Relaxed point defects in Al2MgSiP4 (Pmn21)

Each is one defect in a periodic cell, named by the atoms that it adds and removes. Nearby atoms may have rearranged, and its site needn't be the most stable one. Unless it was free, the lattice is the bulk crystal's, which may come from another functional.

One interstitial P atom (Al16Mg8P33Si8, charge +3), loosely relaxed in r2SCAN:
65
Lattice="7.8664 6.643 -6.3549 7.8664 -6.643 -6.3549 -7.8664 6.643 -6.3549" pbc="T T T"
P 7.863 5.67 -16.587
Al 9.8 4.421 -15.918
Al 5.92 4.473 -15.895
Mg 3.93 7.718 -15.858
P 7.872 1.279 -13.641
P 9.972 4.413 -13.554
P 2.092 4.388 -13.511
P 5.767 4.389 -13.514
P 2.131 11.007 -13.547
P 3.931 0.941 -13.369
P 11.797 1.025 -13.377
P 3.93 7.551 -13.275
Si 3.93 5.367 -12.751
Mg 7.882 5.582 -12.8
Al 1.994 2.163 -12.74
Al 5.868 2.165 -12.74
Al 9.836 2.218 -12.714
Al 1.979 8.808 -12.699
P 3.931 -1.387 -10.502
P 11.793 -1.276 -10.44
P 3.93 5.289 -10.395
P -1.828 2.214 -10.345
P 9.69 2.213 -10.346
P 1.807 2.267 -10.328
P 6.053 2.264 -10.329
P -0.16 5.753 -10.267
P 8.015 5.752 -10.264
P 1.8 8.84 -10.335
P -1.843 8.908 -10.333
P 7.861 -0.971 -10.233
Al 1.697 4.557 -9.697
Al 6.159 4.555 -9.693
Al 5.927 -2.224 -9.562
Mg 3.933 0.933 -9.641
Al -2.008 4.42 -9.556
Al 9.865 4.42 -9.556
Al 9.802 -2.172 -9.539
Si -0.021 1.184 -9.541
Si 7.882 1.186 -9.54
Mg 3.929 7.757 -9.537
Si -0.036 7.874 -9.536
P 3.925 3.451 -8.66
P 7.855 -5.361 -7.287
P -0.012 1.301 -7.302
P 7.871 1.304 -7.301
P 2.258 4.343 -7.285
P 5.6 4.344 -7.283
P 5.752 -2.23 -7.198
P -2.139 4.364 -7.192
P 3.931 0.971 -7.046
Al 5.891 -4.425 -6.359
Si 3.929 -1.224 -6.397
Mg 7.842 -1.06 -6.449
Si -3.937 5.423 -6.382
Mg -0.092 5.578 -6.42
Mg 7.949 5.579 -6.421
Al 1.957 2.107 -6.324
Al 5.903 2.109 -6.323
Al -1.985 2.165 -6.344
Si 3.93 5.58 -6.298
P 3.928 -1.286 -4.148
P -1.807 2.196 -3.981
P 1.839 2.264 -3.978
Mg 3.931 1.061 -3.201
Si 0.03 1.232 -3.182

One interstitial P atom (Al16Mg8P33Si8, charge -1), loosely relaxed in r2SCAN:
65
Lattice="7.8664 6.643 -6.3549 7.8664 -6.643 -6.3549 -7.8664 6.643 -6.3549" pbc="T T T"
P 7.894 5.687 -16.52
Al 9.849 4.476 -15.9
Al 5.854 4.703 -15.829
P 7.876 1.348 -13.634
P 2.151 4.437 -13.521
P 5.776 4.491 -13.468
P 9.991 4.453 -13.528
P 2.123 11.092 -13.511
P 3.975 0.983 -13.418
P 11.803 0.997 -13.383
P 3.94 7.648 -13.306
Al 2.034 2.208 -12.708
Al 5.886 2.232 -12.711
Al 9.864 2.234 -12.721
Si 3.944 5.48 -12.679
Mg 7.9 5.627 -12.719
Al 1.979 8.877 -12.707
Mg 0.007 12.247 -12.708
P 3.983 -1.341 -10.487
P 11.719 -1.222 -10.454
P -0.976 6.492 -10.503
P 0.165 4.649 -10.435
P 3.971 5.35 -10.426
P -1.907 1.997 -10.314
P 1.932 2.043 -10.329
P 6.036 2.223 -10.328
P 9.644 2.221 -10.349
P 1.829 8.913 -10.333
P -1.914 9.225 -10.289
P 7.868 -1.008 -10.218
P 7.858 5.666 -10.181
Si 7.856 1.166 -9.555
Al -1.968 4.265 -9.572
Mg -3.73 7.576 -9.62
Mg 3.926 7.714 -9.555
Al 5.939 -2.239 -9.541
Al 9.827 -2.244 -9.538
Mg 4.019 0.956 -9.482
Mg 11.686 1.057 -9.478
Si 0.034 1.18 -9.529
Al 2.162 4.234 -9.45
Al 5.94 4.449 -9.51
Al 9.75 4.416 -9.528
Si -0.106 8.184 -9.513
P 7.894 -5.321 -7.259
P 0.036 1.342 -7.274
P 7.888 1.303 -7.305
P 5.742 -2.254 -7.173
P -2.084 4.423 -7.199
P 2.169 4.407 -7.103
P 5.778 4.421 -7.141
P 3.988 0.965 -6.941
Mg 7.859 -1.074 -6.418
Si -3.894 5.475 -6.386
Mg 0.024 5.593 -6.445
Al 5.89 -4.461 -6.324
Si 3.947 -1.209 -6.33
Al -1.953 2.223 -6.346
Al 2.03 2.184 -6.301
Al 5.937 2.193 -6.269
Si 3.97 5.49 -6.343
P 3.869 -1.447 -4.098
P -1.785 2.19 -3.971
P 1.897 2.151 -3.928
Si 0.037 1.169 -3.156

One interstitial P atom (Al16Mg8P33Si8, charge -3), relaxed in r2SCAN:
65
Lattice="7.8664 6.643 -6.3549 7.8664 -6.643 -6.3549 -7.8664 6.643 -6.3549" pbc="T T T"
P 7.856 5.753 -16.565
Al 6.007 4.366 -16.012
Al 9.872 4.726 -15.873
P 7.942 1.281 -13.71
P 5.852 4.367 -13.665
P 2.127 4.413 -13.61
P 10.013 4.47 -13.508
P 2.093 11.082 -13.506
P 11.809 0.997 -13.385
P 3.961 1.014 -13.343
P 3.955 7.558 -13.305
Si 4.029 5.332 -12.82
Mg 7.869 5.601 -12.771
Al 5.973 2.193 -12.741
Al 9.857 2.218 -12.735
Al 2.008 2.253 -12.7
Al 2.037 8.863 -12.625
Mg 0.231 5.623 -12.356
P 4.009 4.749 -10.702
P 11.821 -1.401 -10.521
P 2.288 6.272 -10.482
P 4.016 -1.045 -10.384
P 6.171 2.267 -10.355
P -1.676 8.799 -10.382
P 7.873 -1.001 -10.252
P -1.992 2.093 -10.331
P 9.743 2.211 -10.329
P 1.712 2.291 -10.327
P 1.88 9.275 -10.335
P 7.874 5.716 -10.217
P -0.571 5.477 -9.952
Si 0.242 7.7 -9.663
Al 9.805 -2.24 -9.605
Mg 3.948 1.357 -9.593
Al 6.013 4.485 -9.556
Al 5.923 -2.139 -9.474
Mg 11.738 0.9 -9.491
Si 7.936 1.144 -9.521
Si -0.1 1.227 -9.541
Al 9.747 4.447 -9.526
Mg -3.799 7.721 -9.543
Mg 3.841 7.902 -9.541
Al -2.347 4.235 -9.428
Al 1.433 4.45 -9.424
P 7.871 -5.318 -7.255
P -0.027 1.342 -7.27
P 7.935 1.252 -7.25
P 5.766 4.425 -7.191
P 5.853 -2.148 -7.08
P -2.229 4.367 -7.071
P 2.074 4.394 -7.132
P 3.951 1.015 -7.027
Mg -0.072 5.579 -6.484
Si 3.964 -1.153 -6.352
Al 5.938 2.187 -6.368
Si 3.919 5.46 -6.416
Mg 7.864 5.597 -6.381
Al 5.86 -4.407 -6.348
Al -2.023 2.168 -6.286
Al 1.991 2.194 -6.338
Si -3.972 5.504 -6.286
P 3.779 -1.251 -4.101
P 1.862 2.171 -3.962
P -1.822 2.248 -3.921
Si 0.015 1.206 -3.154

One interstitial P atom (Al16Mg8P33Si8, charge +2, atomic moments summing to 0.5 μB), loosely relaxed in r2SCAN:
65
Lattice="7.8664 6.643 -6.3549 7.8664 -6.643 -6.3549 -7.8664 6.643 -6.3549" pbc="T T T"
P 7.866 5.678 -16.553
Al 5.951 4.44 -15.882
Al 9.797 4.476 -15.881
Mg 3.954 7.702 -15.895
P 7.886 1.261 -13.611
P 5.795 4.409 -13.515
P 9.924 4.443 -13.511
P 2.149 11.057 -13.503
P 3.937 1.018 -13.36
P 3.99 7.627 -13.357
P 11.81 0.969 -13.34
P 2.16 4.473 -13.322
Al 5.898 2.202 -12.72
Al 9.873 2.217 -12.735
Mg 7.858 5.603 -12.683
Al 2.068 8.839 -12.659
Al 1.976 2.149 -12.608
Si 4.076 5.496 -12.634
P 1.287 6.083 -11.973
P 3.91 -1.294 -10.496
P 11.81 -1.308 -10.397
P 9.734 2.235 -10.363
P 4.006 5.345 -10.392
P -1.79 2.184 -10.316
P 1.847 2.193 -10.264
P 6.04 2.259 -10.349
P -1.787 8.84 -10.304
P 1.866 8.884 -10.299
P 0.122 5.623 -10.158
P 7.82 -0.955 -10.066
P 7.907 5.672 -10.149
Al 5.793 -2.286 -9.568
Si 7.882 1.298 -9.602
Al -1.977 4.388 -9.595
Al 9.808 -2.17 -9.507
Mg 3.972 1.038 -9.539
Si 0.022 1.164 -9.486
Al 9.843 4.445 -9.512
Al 5.98 4.457 -9.469
Mg -3.911 7.701 -9.537
Mg 3.976 7.71 -9.518
Si 0.053 7.858 -9.502
Al 2.081 4.373 -9.421
Mg 7.492 -0.874 -7.464
P 7.872 1.613 -7.367
P 7.883 -5.318 -7.25
P 5.593 -2.328 -7.191
P 0.033 1.309 -7.244
P -2.082 4.464 -7.198
P 2.121 4.419 -7.067
P 5.747 4.439 -7.099
P 3.941 0.97 -7
Si 3.87 -1.183 -6.352
Al -1.941 2.233 -6.375
Si -3.92 5.491 -6.388
Mg 7.897 5.581 -6.382
Al 5.889 -4.499 -6.318
Al 2.01 2.196 -6.3
Al 5.832 2.229 -6.304
Si 3.931 5.475 -6.3
Mg 0.007 5.561 -6.315
P 3.941 -1.292 -4.109
P -1.782 2.188 -4.002
P 1.84 2.246 -3.906
Si 0.028 1.182 -3.142

One interstitial Mg atom (Al16Mg9P32Si8, charge +2), relaxed in r2SCAN:
65
Lattice="7.8664 6.643 -6.3549 7.8664 -6.643 -6.3549 -7.8664 6.643 -6.3549" pbc="T T T"
P 7.866 5.624 -16.543
Al 5.905 4.43 -15.883
Al 9.828 4.431 -15.882
P 7.866 1.285 -13.669
P 2.057 4.377 -13.451
P 5.721 4.425 -13.514
P 10.015 4.425 -13.513
P 2.15 11.097 -13.502
P 4.034 0.918 -13.409
P 11.7 0.92 -13.411
P 3.923 7.603 -13.371
Al 2.133 2.065 -12.778
Al 5.91 2.216 -12.73
Al 9.823 2.215 -12.73
Si 3.91 5.449 -12.687
Mg 7.868 5.551 -12.714
Al 2.03 8.893 -12.708
Mg 0 3.483 -11.741
P 3.947 -1.305 -10.436
P 11.786 -1.306 -10.437
P -1.796 2.209 -10.351
P 1.799 2.211 -10.352
P 6.045 2.244 -10.363
P 9.69 2.244 -10.363
P 3.93 5.325 -10.446
P -1.823 8.859 -10.348
P 1.824 8.86 -10.347
P 0.001 5.64 -10.231
P 7.867 5.671 -10.158
P 7.868 -0.954 -10.137
Mg 3.975 1.056 -9.557
Mg 11.759 1.055 -9.557
Si 7.867 1.23 -9.575
Mg 3.928 7.691 -9.595
Si 0.001 7.841 -9.567
Al 5.937 -2.205 -9.515
Al 9.798 -2.205 -9.513
Si 0.002 1.105 -9.501
Al 5.92 4.45 -9.521
Al -1.981 4.453 -9.473
Al 1.982 4.454 -9.471
Al 9.814 4.45 -9.52
P 7.868 1.567 -7.354
P 0 1.269 -7.264
P 7.867 -5.335 -7.24
P 5.811 -2.267 -7.098
P -2.08 4.381 -7.12
P 2.084 4.381 -7.118
P 5.718 4.453 -7.147
P 3.945 0.961 -7.015
Mg 7.866 -0.717 -6.587
Al 5.736 -4.578 -6.422
Al 5.839 2.249 -6.354
Mg 7.867 5.545 -6.37
Si 3.96 -1.193 -6.331
Al -1.983 2.157 -6.333
Al 1.983 2.157 -6.334
Si -3.888 5.431 -6.335
Si 3.891 5.433 -6.335
Mg 0.002 5.587 -6.332
P 3.937 -1.318 -4.09
P -1.816 2.217 -3.954
P 1.818 2.218 -3.955
Mg 3.94 1.049 -3.239
Si 0.001 1.185 -3.166

One interstitial Mg atom (Al16Mg9P32Si8, charge +1, atomic moments summing to 0.2 μB), relaxed in r2SCAN:
65
Lattice="7.8664 6.643 -6.3549 7.8664 -6.643 -6.3549 -7.8664 6.643 -6.3549" pbc="T T T"
P 7.867 5.62 -16.544
Al 5.909 4.425 -15.884
Al 9.826 4.426 -15.884
P 7.867 1.273 -13.658
P 5.737 4.424 -13.515
P 9.997 4.424 -13.516
P 2.15 11.093 -13.501
P 4.032 0.922 -13.401
P 11.703 0.922 -13.401
P 2.043 4.394 -13.445
P 3.927 7.608 -13.369
Al 2.134 2.081 -12.776
Al 5.914 2.217 -12.729
Al 9.82 2.218 -12.729
Si 3.916 5.45 -12.696
Mg 7.867 5.549 -12.713
Al 2.039 8.888 -12.704
Mg 0.001 3.482 -11.742
P 3.953 -1.313 -10.432
P 11.781 -1.313 -10.433
P -1.807 2.209 -10.355
P 1.809 2.21 -10.355
P 6.041 2.246 -10.361
P 9.693 2.246 -10.361
P 3.935 5.331 -10.449
P -1.829 8.859 -10.349
P 1.831 8.859 -10.349
P 0 5.633 -10.243
P 7.867 5.663 -10.158
P 7.867 -0.952 -10.132
Mg 3.972 1.05 -9.558
Mg 11.762 1.05 -9.558
Si 7.867 1.238 -9.57
Mg 3.928 7.693 -9.59
Si 0.001 7.839 -9.564
Al 5.945 -2.208 -9.504
Al 9.79 -2.207 -9.503
Si 0.001 1.107 -9.507
Al -1.977 4.456 -9.487
Al 1.978 4.457 -9.487
Al 5.92 4.451 -9.518
Al 9.815 4.45 -9.518
P 7.867 1.584 -7.352
P 0.001 1.265 -7.265
P 7.867 -5.344 -7.239
P 5.825 -2.249 -7.091
P -2.078 4.378 -7.129
P 2.08 4.378 -7.128
P 5.719 4.45 -7.146
P 3.941 0.965 -7.014
Mg 7.867 -0.708 -6.584
Al 5.735 -4.563 -6.422
Mg 7.867 5.539 -6.373
Si 3.953 -1.193 -6.342
Al -1.984 2.157 -6.334
Al 1.986 2.158 -6.334
Al 5.83 2.245 -6.35
Si -3.885 5.428 -6.335
Si 3.887 5.428 -6.335
Mg 0.001 5.577 -6.331
P 3.933 -1.313 -4.095
P -1.817 2.218 -3.955
P 1.819 2.218 -3.954
Mg 3.94 1.049 -3.235
Si 0.001 1.179 -3.166

One interstitial Al atom (Al17Mg8P32Si8, charge +3), relaxed in r2SCAN:
65
Lattice="7.8664 6.643 -6.3549 7.8664 -6.643 -6.3549 -7.8664 6.643 -6.3549" pbc="T T T"
P 7.88 5.63 -16.539
Al 5.919 4.437 -15.872
Al 9.841 4.437 -15.872
P 7.881 1.27 -13.7
P 5.727 4.427 -13.505
P 10.033 4.425 -13.506
P 2.158 11.108 -13.494
P 4.057 0.91 -13.396
P 11.702 0.909 -13.397
P 2.088 4.331 -13.431
P 3.938 7.611 -13.385
Al 2.157 2.041 -12.768
Al 5.932 2.215 -12.736
Al 9.828 2.214 -12.734
Si 3.926 5.464 -12.67
Mg 7.88 5.545 -12.687
Al 2.048 8.901 -12.707
Mg 0.014 12.208 -12.718
Al 0.012 3.523 -11.749
P 3.95 -1.274 -10.42
P 11.808 -1.275 -10.42
P -1.701 2.285 -10.388
P 1.724 2.284 -10.387
P 6.063 2.271 -10.368
P 9.696 2.272 -10.366
P 3.939 5.347 -10.433
P -1.818 8.869 -10.352
P 1.844 8.868 -10.351
P 0.015 5.587 -10.245
P 7.879 -0.93 -10.082
P 7.879 5.702 -10.124
Mg 3.988 1.097 -9.578
Mg 11.771 1.097 -9.58
Si 7.879 1.269 -9.554
Mg 3.939 7.708 -9.576
Si 0.013 7.847 -9.606
Al 5.937 -2.194 -9.515
Al 9.821 -2.193 -9.515
Si 0.011 1.094 -9.47
Al 5.931 4.472 -9.51
Al 9.828 4.474 -9.51
Al -1.974 4.496 -9.436
Al 2.001 4.495 -9.435
P 7.879 1.563 -7.326
P 7.879 -5.267 -7.22
P 0.014 1.261 -7.242
P 5.807 -2.31 -7.076
P -2.065 4.382 -7.093
P 2.093 4.382 -7.092
P 5.736 4.467 -7.14
P 3.954 0.967 -7.029
Mg 7.882 -0.791 -6.847
Al 5.734 -4.601 -6.415
Al 5.844 2.259 -6.352
Si 3.967 -1.18 -6.314
Al -1.971 2.155 -6.326
Al 1.998 2.156 -6.325
Si -3.877 5.428 -6.321
Si 3.905 5.428 -6.321
Mg 0.014 5.59 -6.297
P 3.953 -1.295 -4.077
P -1.81 2.235 -3.948
P 1.836 2.236 -3.947
Mg 3.953 1.067 -3.22
Si 0.013 1.224 -3.165

One interstitial Al atom (Al17Mg8P32Si8, charge +2, atomic moments summing to 0.4 μB), loosely relaxed in r2SCAN:
65
Lattice="7.8664 6.643 -6.3549 7.8664 -6.643 -6.3549 -7.8664 6.643 -6.3549" pbc="T T T"
P 7.88 5.631 -16.542
Al 5.919 4.434 -15.88
Al 9.84 4.435 -15.88
P 7.88 1.28 -13.662
P 5.748 4.43 -13.511
P 10.012 4.431 -13.511
P 2.161 11.1 -13.494
P 4.044 0.932 -13.398
P 11.715 0.933 -13.4
P 2.078 4.394 -13.434
P 3.943 7.615 -13.378
Al 2.137 2.088 -12.785
Al 5.928 2.221 -12.726
Al 9.832 2.221 -12.726
Si 3.939 5.462 -12.688
Mg 7.879 5.557 -12.701
Al 2.044 8.892 -12.705
Al 0.014 3.479 -11.706
P 3.959 -1.294 -10.431
P 11.801 -1.295 -10.432
P -1.75 2.247 -10.37
P 1.778 2.247 -10.37
P 6.06 2.257 -10.359
P 9.698 2.256 -10.358
P 3.955 5.343 -10.446
P 0.013 5.621 -10.262
P -1.812 8.864 -10.348
P 1.838 8.865 -10.346
P 7.88 -0.94 -10.124
P 7.88 5.686 -10.147
Mg 3.986 1.07 -9.565
Mg 11.774 1.07 -9.567
Si 7.879 1.245 -9.559
Mg 3.941 7.705 -9.583
Si 0.013 7.846 -9.563
Al 5.948 -2.191 -9.503
Al 9.811 -2.191 -9.502
Si 0.014 1.105 -9.483
Al -1.976 4.484 -9.475
Al 2.003 4.484 -9.473
Al 5.936 4.46 -9.511
Al 9.823 4.46 -9.511
P 0.012 1.274 -7.251
P 7.88 1.558 -7.34
P 7.88 -5.318 -7.236
P 5.816 -2.249 -7.08
P -2.071 4.394 -7.121
P 2.098 4.394 -7.119
P 5.731 4.457 -7.139
P 3.948 0.972 -7.021
Mg 7.879 -0.75 -6.592
Al 5.756 -4.554 -6.43
Al 5.849 2.248 -6.352
Mg 7.879 5.552 -6.37
Si 3.955 -1.181 -6.332
Al -1.971 2.172 -6.33
Al 1.996 2.172 -6.33
Si -3.879 5.443 -6.333
Si 3.906 5.444 -6.333
Mg 0.013 5.588 -6.318
P 3.936 -1.3 -4.091
P -1.806 2.234 -3.949
P 1.833 2.233 -3.948
Mg 3.952 1.062 -3.227
Si 0.014 1.201 -3.167

One interstitial Si atom (Al16Mg8P32Si9, charge +4), loosely relaxed in r2SCAN:
65
Lattice="7.8664 6.643 -6.3549 7.8664 -6.643 -6.3549 -7.8664 6.643 -6.3549" pbc="T T T"
P 7.879 5.649 -16.536
Al 5.936 4.434 -15.861
Al 9.824 4.437 -15.862
P 7.879 1.252 -13.715
P 5.725 4.411 -13.498
P 10.033 4.411 -13.499
P 2.134 11.096 -13.493
P 4.049 0.891 -13.381
P 11.707 0.89 -13.384
P 2.128 4.305 -13.408
P 3.946 7.616 -13.391
Al 2.151 2.023 -12.764
Al 5.928 2.193 -12.735
Al 9.831 2.194 -12.735
Si 3.943 5.48 -12.661
Mg 7.879 5.543 -12.69
Al 2.038 8.881 -12.706
Mg 0.013 12.224 -12.711
Si 0.012 3.712 -11.694
P 3.921 -1.254 -10.407
P 11.839 -1.254 -10.406
P 6.069 2.283 -10.368
P 9.691 2.283 -10.368
P -1.635 2.359 -10.433
P 1.668 2.356 -10.427
P 3.95 5.364 -10.425
P -1.823 8.868 -10.357
P 1.85 8.87 -10.355
P 7.879 -0.932 -10.074
P 0.013 5.531 -10.097
P 7.88 5.718 -10.123
Mg 3.993 1.122 -9.583
Mg 11.763 1.119 -9.579
Mg -3.907 7.718 -9.552
Mg 3.933 7.717 -9.555
Si 0.014 7.856 -9.628
Al 5.896 -2.205 -9.536
Al 9.862 -2.206 -9.539
Si 0.015 1.111 -9.464
Si 7.88 1.298 -9.536
Al 5.94 4.486 -9.508
Al 9.82 4.487 -9.508
Al -2.034 4.497 -9.373
Al 2.058 4.498 -9.373
Mg 7.882 -0.96 -7.412
P 7.881 1.456 -7.284
P 7.877 -5.216 -7.228
P 0.013 1.265 -7.238
P 5.767 -2.335 -7.051
P 5.759 4.454 -7.138
P 3.947 0.973 -7.037
P -2.087 4.372 -7.047
P 2.114 4.373 -7.047
Al 5.737 -4.62 -6.414
Al 5.856 2.236 -6.354
Si 3.95 -1.163 -6.306
Al -1.974 2.143 -6.315
Al 2.001 2.143 -6.316
Si -3.905 5.415 -6.308
Si 3.932 5.415 -6.307
Mg 0.013 5.571 -6.314
P 3.942 -1.276 -4.07
P -1.818 2.23 -3.941
P 1.846 2.229 -3.943
Si 0.014 1.237 -3.162

One interstitial Si atom (Al16Mg8P32Si9, charge +3, atomic moments summing to 0.5 μB), loosely relaxed in r2SCAN:
65
Lattice="7.8664 6.643 -6.3549 7.8664 -6.643 -6.3549 -7.8664 6.643 -6.3549" pbc="T T T"
P 7.88 5.65 -16.538
Al 5.935 4.438 -15.865
Al 9.824 4.438 -15.865
P 7.879 1.253 -13.694
P 5.747 4.417 -13.501
P 10.014 4.416 -13.5
P 2.148 11.088 -13.493
P 4.023 0.923 -13.377
P 11.733 0.923 -13.378
P 2.137 4.351 -13.432
P 3.95 7.613 -13.385
Al 2.104 2.068 -12.775
Al 5.924 2.2 -12.733
Al 9.834 2.2 -12.733
Si 3.958 5.474 -12.669
Mg 7.88 5.557 -12.705
Al 2.045 8.877 -12.704
Mg 0.014 12.192 -12.719
Si 0.01 3.718 -11.669
P 3.927 -1.269 -10.416
P 11.832 -1.267 -10.416
P -1.691 2.318 -10.399
P 1.718 2.318 -10.397
P 6.059 2.266 -10.364
P 9.699 2.266 -10.364
P 3.955 5.358 -10.429
P -1.821 8.867 -10.349
P 1.848 8.867 -10.348
P 7.879 5.689 -10.154
P 7.88 -0.94 -10.061
P 0.013 5.558 -10.108
Mg 3.973 1.105 -9.575
Mg 11.785 1.106 -9.575
Mg 3.941 7.712 -9.554
Si 0.013 7.854 -9.606
Al 5.9 -2.212 -9.527
Al 9.861 -2.213 -9.527
Si 0.014 1.122 -9.475
Si 7.879 1.289 -9.541
Al 5.939 4.471 -9.51
Al 9.819 4.472 -9.51
Al -2.018 4.49 -9.393
Al 2.044 4.489 -9.393
Mg 7.881 -0.922 -7.316
P 7.88 1.497 -7.3
P 7.879 -5.317 -7.249
P 0.013 1.282 -7.246
P 5.758 -2.292 -7.075
P -2.086 4.389 -7.058
P 2.113 4.388 -7.058
P 5.745 4.445 -7.139
P 3.944 0.97 -7.03
Al 5.786 -4.576 -6.422
Si 3.936 -1.168 -6.313
Al -1.974 2.158 -6.318
Al 2.001 2.157 -6.318
Al 5.85 2.233 -6.35
Si -3.905 5.438 -6.316
Si 3.932 5.438 -6.316
Mg 0.014 5.575 -6.301
P 3.937 -1.284 -4.073
P -1.809 2.222 -3.945
P 1.835 2.221 -3.946
Mg 3.952 1.07 -3.198
Si 0.013 1.196 -3.165

P in place of one Mg atom (Al16Mg7P33Si8, charge +3), relaxed in r2SCAN:
64
Lattice="7.8664 6.643 -6.3549 7.8664 -6.643 -6.3549 -7.8664 6.643 -6.3549" pbc="T T T"
P 7.869 5.648 -16.471
Al 5.89 4.451 -15.881
Al 9.847 4.451 -15.881
P 7.867 1.332 -13.714
P 5.596 4.382 -13.519
P 10.143 4.382 -13.519
P 2.074 11.045 -13.528
P 1.927 4.542 -13.445
P 3.955 7.651 -13.388
P 3.891 0.996 -13.348
P 11.846 0.995 -13.348
Mg 7.869 5.532 -12.808
Al 1.913 2.174 -12.669
Al 5.857 2.167 -12.706
Al 9.879 2.166 -12.706
Al 2.052 8.84 -12.683
Mg 0.001 12.213 -12.664
Si 3.898 5.552 -12.646
P 3.953 -1.321 -10.469
P 11.782 -1.321 -10.469
P 3.947 5.356 -10.43
P 0.002 5.674 -10.412
P -1.803 2.196 -10.315
P 1.807 2.197 -10.316
P 6.058 2.197 -10.31
P 9.678 2.197 -10.311
P -1.846 8.875 -10.337
P 1.852 8.875 -10.338
P 7.868 -0.99 -10.246
P 7.868 5.661 -10.249
Al 5.96 -2.189 -9.583
Al 9.776 -2.188 -9.582
Mg 3.934 1.039 -9.582
Mg 11.802 1.04 -9.583
Si 7.868 1.12 -9.575
Al -2.003 4.398 -9.567
Al 2.007 4.398 -9.567
Al 5.956 4.439 -9.55
Al 9.78 4.438 -9.55
Si 0.003 7.908 -9.617
Si 0.002 1.17 -9.482
Mg -3.94 7.714 -9.52
Mg 3.944 7.713 -9.52
P 7.868 -5.38 -7.298
P 7.869 1.101 -7.197
P 0.001 1.292 -7.241
P 5.795 4.4 -7.173
P -2.105 4.46 -7.193
P 2.109 4.459 -7.192
P 5.939 -2.104 -7.093
P 3.914 1.009 -7.033
P 7.866 -1.017 -6.373
Si -3.959 5.455 -6.374
Si 3.963 5.455 -6.374
Mg 0.002 5.62 -6.422
Al 5.956 -4.47 -6.313
Si 3.974 -1.09 -6.29
Al -1.966 2.237 -6.341
Al 1.969 2.238 -6.341
Al 5.819 2.195 -6.327
P 3.922 -1.286 -4.074
P -1.821 2.228 -3.954
P 1.825 2.229 -3.954
Si 0.002 1.166 -3.203

P in place of one Mg atom (Al16Mg7P33Si8, charge +1), relaxed in r2SCAN:
64
Lattice="7.8664 6.643 -6.3549 7.8664 -6.643 -6.3549 -7.8664 6.643 -6.3549" pbc="T T T"
P 7.869 5.69 -16.566
Al 5.942 4.457 -15.892
Al 9.795 4.458 -15.89
P 7.867 1.237 -13.676
P 5.826 4.396 -13.515
P 9.91 4.395 -13.513
P 2.218 4.512 -13.461
P 2.088 11.018 -13.504
P 3.912 0.994 -13.359
P 11.825 0.993 -13.36
P 3.987 7.629 -13.377
Al 1.988 2.246 -12.701
Al 5.901 2.166 -12.709
Al 9.836 2.164 -12.709
Si 4.06 5.487 -12.694
Mg 7.868 5.62 -12.709
Al 2.037 8.789 -12.673
P 3.924 -1.314 -10.469
P 11.812 -1.315 -10.468
P 3.988 5.346 -10.454
P 0.001 5.694 -10.413
P -1.817 2.225 -10.337
P 1.821 2.225 -10.338
P 6.069 2.184 -10.303
P 9.667 2.184 -10.303
P -1.836 8.864 -10.319
P 1.839 8.865 -10.318
P 7.869 5.679 -10.169
P 7.868 -1.043 -10.146
Mg 3.927 1.049 -9.568
Mg 11.809 1.049 -9.569
Al -1.984 4.447 -9.611
Al 1.986 4.447 -9.611
Si 0.002 7.855 -9.583
Al 5.887 -2.201 -9.502
Al 9.848 -2.2 -9.502
Si 7.868 1.096 -9.519
Si 0.002 1.196 -9.532
Al 5.949 4.423 -9.522
Al 9.788 4.423 -9.521
Mg 3.959 7.704 -9.541
P 7.868 -5.269 -7.284
P 0.002 1.327 -7.282
P 7.868 1.121 -7.177
P 5.781 4.376 -7.151
P -2.108 4.467 -7.212
P 2.113 4.467 -7.212
P 5.652 -2.133 -7.106
P 3.883 0.986 -7.022
P 7.87 -1.098 -6.433
Al -1.966 2.253 -6.37
Al 1.97 2.253 -6.369
Si -3.954 5.457 -6.375
Si 3.958 5.456 -6.373
Mg 7.868 5.626 -6.399
Al 5.882 -4.398 -6.345
Si 3.811 -1.157 -6.341
Al 5.833 2.147 -6.319
Mg 0.002 5.555 -6.339
P 3.881 -1.297 -4.101
P -1.817 2.241 -3.98
P 1.821 2.241 -3.98
Mg 3.911 1.061 -3.185
Si 0.002 1.206 -3.179

P in place of one Mg atom (Al16Mg7P33Si8, charge +2, atomic moments summing to 0.5 μB), loosely relaxed in r2SCAN:
64
Lattice="7.8664 6.643 -6.3549 7.8664 -6.643 -6.3549 -7.8664 6.643 -6.3549" pbc="T T T"
P 7.868 5.67 -16.525
Al 5.919 4.454 -15.886
Al 9.817 4.455 -15.885
P 7.868 1.282 -13.69
P 5.719 4.389 -13.514
P 10.018 4.389 -13.513
P 2.097 4.522 -13.463
P 2.081 11.032 -13.517
P 3.903 0.993 -13.354
P 11.833 0.993 -13.354
P 3.972 7.641 -13.382
Mg 7.868 5.57 -12.759
Al 1.953 2.211 -12.686
Al 5.881 2.164 -12.706
Al 9.856 2.164 -12.706
Si 3.984 5.519 -12.672
Al 2.044 8.815 -12.678
P 3.935 -1.316 -10.467
P 11.8 -1.316 -10.467
P 3.967 5.35 -10.443
P 0.002 5.693 -10.398
P -1.809 2.213 -10.328
P 1.813 2.214 -10.328
P 6.066 2.191 -10.306
P 9.671 2.19 -10.306
P -1.84 8.87 -10.328
P 1.844 8.871 -10.328
P 7.868 -1.016 -10.196
P 7.868 5.671 -10.209
Mg 3.93 1.048 -9.575
Mg 11.807 1.048 -9.575
Al -1.99 4.426 -9.587
Al 1.994 4.426 -9.587
Si 0.002 7.884 -9.594
Al 5.922 -2.195 -9.547
Al 9.813 -2.194 -9.547
Si 7.868 1.107 -9.541
Si 0.002 1.182 -9.509
Al 5.953 4.431 -9.537
Al 9.783 4.431 -9.537
Mg 3.95 7.708 -9.532
P 7.869 -5.322 -7.292
P 0.001 1.307 -7.263
P 7.868 1.105 -7.18
P 5.789 4.388 -7.162
P -2.108 4.464 -7.203
P 2.112 4.464 -7.202
P 5.772 -2.124 -7.108
P 3.898 0.998 -7.028
P 7.868 -1.065 -6.396
Al -1.966 2.245 -6.356
Al 1.969 2.245 -6.356
Si -3.957 5.455 -6.372
Si 3.962 5.455 -6.372
Mg 0.002 5.586 -6.38
Mg 7.868 5.601 -6.359
Al 5.917 -4.433 -6.331
Si 3.888 -1.123 -6.317
Al 5.826 2.171 -6.323
P 3.902 -1.293 -4.088
P -1.82 2.233 -3.969
P 1.824 2.233 -3.969
Mg 3.92 1.065 -3.177
Si 0.002 1.186 -3.191
